Relaxed point defects in Ti5O2 (C2/c)

Each is one defect in a periodic cell, named by the atoms that it adds and removes. Nearby atoms may have rearranged, and its site needn't be the most stable one. Unless it was free, the lattice is the bulk crystal's, which may come from another functional.

One interstitial O atom (O21Ti50), relaxed in r2SCAN with the lattice free:
71
Lattice="-7.9938 2.5891 5.3877 6.4984 7.7581 0.0028 -5.0126 7.763 -5.3967" pbc="T T T"
Ti 0.092 13.342 -5.142
O -0.759 11.624 -4.313
Ti -5.383 8.243 -4.035
O -3.492 9.038 -3.774
Ti -1.608 9.919 -3.517
Ti -1.606 15.088 -3.535
Ti -4.333 5.576 -2.96
Ti -4.347 10.76 -2.952
Ti -7.111 9.898 -2.456
Ti -0.65 7.347 -2.438
Ti -0.652 12.524 -2.439
Ti -3.386 8.187 -1.863
Ti 3.121 10.764 -1.872
Ti -3.373 13.366 -1.876
O -1.499 3.883 -1.627
O -1.5 9.061 -1.62
O -7.992 11.631 -1.622
O -1.492 14.262 -1.609
Ti -6.084 7.303 -1.371
Ti -6.102 12.449 -1.364
Ti 0.391 4.663 -1.348
Ti 0.389 9.847 -1.34
O -4.233 6.454 -1.085
O 2.276 9.055 -1.078
O -4.212 11.653 -1.071
O -4.24 16.807 -1.08
Ti -2.347 5.597 -0.828
Ti -8.87 8.195 -0.813
Ti 4.154 8.174 -0.826
Ti -2.332 10.78 -0.832
Ti -8.846 13.346 -0.824
O -6.928 9.03 -0.586
Ti -5.083 4.743 -0.259
Ti 1.424 7.325 -0.26
Ti -5.072 9.913 -0.304
Ti -5.09 15.088 -0.256
Ti -1.393 3.001 0.247
Ti -7.926 10.751 0.248
Ti -1.399 8.174 0.256
Ti -1.401 13.35 0.268
Ti 2.375 4.733 0.827
Ti -4.116 7.312 0.822
Ti -10.647 9.921 0.818
Ti 2.37 9.909 0.817
Ti -4.133 12.496 0.823
O -2.253 1.286 1.062
O -2.251 6.439 1.075
O -8.811 9.042 1.116
O -2.252 11.618 1.069
Ti -0.363 5.665 1.348
Ti -6.865 13.418 1.345
Ti -6.88 8.263 1.377
Ti -0.364 10.832 1.35
O -4.968 3.855 1.617
O 1.526 6.447 1.62
O -4.985 9.031 1.597
O -4.973 14.203 1.618
Ti -3.089 4.722 1.874
Ti -9.59 7.318 1.862
Ti -3.105 9.909 1.861
Ti -5.822 5.578 2.438
Ti 0.667 8.162 2.438
Ti -5.83 10.766 2.441
Ti -2.153 7.331 2.945
Ti -2.145 12.5 2.949
Ti -4.885 3.001 3.514
Ti -4.88 8.171 3.506
O -3.001 9.055 3.766
Ti -1.112 9.838 4.037
O -5.714 6.466 4.316
Ti -6.568 4.743 5.129
